Relaxed structures: Fm-3m LiBr(100) on F-43m ScNiSb(100)

5 cells of LiBr(100) on 4 of ScNiSb(100), with [031] along [01-1]; the film is strained by −0.3% and −0.3% in the plane and +0.4% along its normal. The learned potential PET-MAD placed the film on the substrate, for up to three pairs of terminations. DFT then relaxed up to 6 Å on each side of the interface, with the rest of the substrate held and the rest of the film rigid, and the same atoms of each slab alone.

The interface (35 Br, 35 Li, 32 Ni, 32 Sb and 32 Sc atoms), relaxed in r2SCAN+rVV10:
166
Lattice="0 8.5783 0 -8.5783 0 0 0 0 56" pbc="T T F"
Ni -4.287 2.142 6.922
Ni -8.576 6.431 6.922
Sb -0.002 0.063 8.036
Sb -0.002 4.222 8.041
Sb -4.291 4.352 8.036
Sb -4.291 8.511 8.041
Sc -6.446 2.144 8.166
Sc -2.136 2.144 8.166
Sc -6.425 6.433 8.166
Sc -2.156 6.433 8.166
Ni -6.432 4.287 9.652
Ni -2.144 4.288 9.652
Ni -6.433 8.577 9.652
Ni -2.143 8.576 9.652
Sc -4.289 0.002 11.121
Sc -4.288 4.286 11.121
Sc 0 4.291 11.121
Sc -8.577 8.575 11.121
Sb -6.439 2.143 11.153
Sb -2.142 2.142 11.153
Sb -6.431 6.431 11.153
Sb -2.15 6.433 11.153
Ni -4.289 2.145 12.638
Ni 0 2.145 12.638
Ni -4.289 6.434 12.638
Ni 0 6.434 12.638
Sb -4.289 0 14.155
Sb 0 0 14.155
Sc -6.434 2.145 14.155
Sc -2.145 2.145 14.155
Sb -4.289 4.289 14.155
Sb 0 4.289 14.155
Sc -6.434 6.434 14.155
Sc -2.145 6.434 14.155
Ni -6.434 0 15.671
Ni -2.145 0 15.671
Ni -6.434 4.289 15.671
Ni -2.145 4.289 15.671
Sc -4.289 0 17.188
Sc 0 0 17.188
Sb -6.434 2.145 17.188
Sb -2.145 2.145 17.188
Sc -4.289 4.289 17.188
Sc 0 4.289 17.188
Sb -6.434 6.434 17.188
Sb -2.145 6.434 17.188
Ni -4.289 2.145 18.704
Ni 0 2.145 18.704
Ni -4.289 6.434 18.704
Ni 0 6.434 18.704
Sb -4.289 0 20.221
Sb 0 0 20.221
Sc -6.434 2.145 20.221
Sc -2.145 2.145 20.221
Sb -4.289 4.289 20.221
Sb 0 4.289 20.221
Sc -6.434 6.434 20.221
Sc -2.145 6.434 20.221
Ni -6.434 0 21.737
Ni -2.145 0 21.737
Ni -6.434 4.289 21.737
Ni -2.145 4.289 21.737
Sc -4.289 0 23.253
Sc 0 0 23.253
Sb -6.434 2.145 23.253
Sb -2.145 2.145 23.253
Sc -4.289 4.289 23.253
Sc 0 4.289 23.253
Sb -6.434 6.434 23.253
Sb -2.145 6.434 23.253
Ni -4.289 2.145 24.77
Ni 0 2.145 24.77
Ni -4.289 6.434 24.77
Ni 0 6.434 24.77
Sb -4.29 0.006 26.283
Sc -6.439 2.134 26.295
Sc -2.141 2.15 26.283
Sb -4.292 4.283 26.277
Sb 0.001 4.292 26.27
Sc -6.423 6.426 26.295
Sc -2.154 6.441 26.285
Sb -8.577 8.573 26.276
Ni -2.15 0.014 27.778
Ni -6.434 4.264 27.787
Ni -2.143 4.3 27.771
Ni -6.43 8.564 27.789
Sc -4.295 0.022 29.317
Sb -2.169 2.18 29.323
Sc -8.577 4.302 29.26
Sc -4.284 4.26 29.297
Sb -2.116 6.459 29.328
Sc 0 8.525 29.276
Sb -6.431 2.105 29.366
Sb -6.449 6.391 29.354
Ni -0.028 2.037 30.692
Ni -4.268 6.414 30.656
Li -4.36 2.215 32.202
Br -3.502 4.655 32.398
Li -2.257 7.251 32.366
Br -4.821 8.247 32.372
Li -6.086 5.533 32.474
Br -1.337 1.178 32.68
Li -7.421 0.447 32.777
Br -8.465 6.381 32.803
Br -6.833 3.084 32.86
Li -0.813 3.851 32.897
Li -1.557 1.226 35.433
Br -4.113 2.124 35.364
Br -5.829 5.61 35.43
Li -8.434 6.43 35.431
Br -2.446 7.26 35.393
Br -7.501 0.405 35.455
Li -6.683 3.025 35.462
Br -0.784 3.842 35.474
Li -3.351 4.708 35.497
Li -4.933 8.147 35.518
Li -7.565 0.414 38.176
Br -1.56 1.272 38.176
Li -4.134 2.13 38.176
Br -6.707 2.988 38.176
Li -0.703 3.845 38.176
Br -3.276 4.703 38.176
Li -5.849 5.561 38.176
Br -8.423 6.419 38.176
Li -2.418 7.277 38.176
Br -4.992 8.134 38.176
Br -7.565 0.414 40.909
Li -1.56 1.272 40.909
Br -4.134 2.13 40.909
Li -6.707 2.988 40.909
Br -0.703 3.845 40.909
Li -3.276 4.703 40.909
Br -5.849 5.561 40.909
Li -8.423 6.419 40.909
Br -2.418 7.277 40.909
Li -4.992 8.134 40.909
Li -7.565 0.414 43.641
Br -1.56 1.272 43.641
Li -4.134 2.13 43.641
Br -6.707 2.988 43.641
Li -0.703 3.845 43.641
Br -3.276 4.703 43.641
Li -5.849 5.561 43.641
Br -8.423 6.419 43.641
Li -2.418 7.277 43.641
Br -4.992 8.134 43.641
Br -7.563 0.411 46.329
Br -4.132 2.127 46.329
Br -0.7 3.842 46.329
Br -5.847 5.558 46.329
Br -2.416 7.274 46.329
Li -1.546 1.278 46.412
Li -6.693 2.993 46.412
Li -3.262 4.709 46.412
Li -8.409 6.425 46.412
Li -4.978 8.14 46.412
Li -7.563 0.416 48.894
Li -4.131 2.131 48.894
Li -0.7 3.847 48.894
Li -5.847 5.562 48.894
Li -2.416 7.278 48.894
Br -1.56 1.27 49.13
Br -6.707 2.985 49.13
Br -3.275 4.701 49.13
Br -8.422 6.417 49.13
Br -4.991 8.132 49.13

The strained slab of Fm-3m LiBr(100) alone (35 Br and 35 Li atoms), relaxed in r2SCAN+rVV10:
70
Lattice="0 8.5783 0 -8.5783 0 0 0 0 30.24" pbc="T T F"
Br -1.564 1.259 6.899
Br -6.711 2.975 6.899
Br -3.279 4.69 6.899
Br -8.426 6.406 6.899
Br -4.995 8.122 6.899
Li -7.568 0.403 7.136
Li -4.137 2.118 7.136
Li -0.705 3.834 7.136
Li -5.852 5.55 7.136
Li -2.421 7.265 7.136
Li -1.564 1.262 9.617
Li -6.711 2.977 9.617
Li -3.28 4.693 9.617
Li -8.426 6.409 9.617
Li -4.995 8.124 9.617
Br -7.57 0.402 9.7
Br -4.138 2.118 9.7
Br -0.707 3.833 9.7
Br -5.854 5.549 9.7
Br -2.423 7.265 9.7
Li -7.571 0.404 12.387
Br -1.566 1.262 12.387
Li -4.139 2.12 12.387
Br -6.713 2.977 12.387
Li -0.708 3.835 12.387
Br -3.281 4.693 12.387
Li -5.855 5.551 12.387
Br -8.428 6.409 12.387
Li -2.424 7.266 12.387
Br -4.997 8.124 12.387
Br -7.571 0.404 15.12
Li -1.566 1.262 15.12
Br -4.139 2.12 15.12
Li -6.713 2.977 15.12
Br -0.708 3.835 15.12
Li -3.281 4.693 15.12
Br -5.855 5.551 15.12
Li -8.428 6.409 15.12
Br -2.424 7.266 15.12
Li -4.997 8.124 15.12
Li -7.571 0.404 17.852
Br -1.566 1.262 17.852
Li -4.139 2.12 17.852
Br -6.713 2.977 17.852
Li -0.708 3.835 17.852
Br -3.281 4.693 17.852
Li -5.855 5.551 17.852
Br -8.428 6.409 17.852
Li -2.424 7.266 17.852
Br -4.997 8.124 17.852
Br -7.569 0.401 20.54
Br -4.137 2.117 20.54
Br -0.706 3.832 20.54
Br -5.853 5.548 20.54
Br -2.421 7.263 20.54
Li -1.552 1.268 20.623
Li -6.699 2.983 20.623
Li -3.268 4.699 20.623
Li -8.415 6.414 20.623
Li -4.983 8.13 20.623
Li -7.568 0.405 23.104
Li -4.137 2.121 23.104
Li -0.706 3.837 23.104
Li -5.853 5.552 23.104
Li -2.421 7.268 23.104
Br -1.565 1.259 23.341
Br -6.712 2.975 23.341
Br -3.281 4.691 23.341
Br -8.428 6.406 23.341
Br -4.997 8.122 23.341
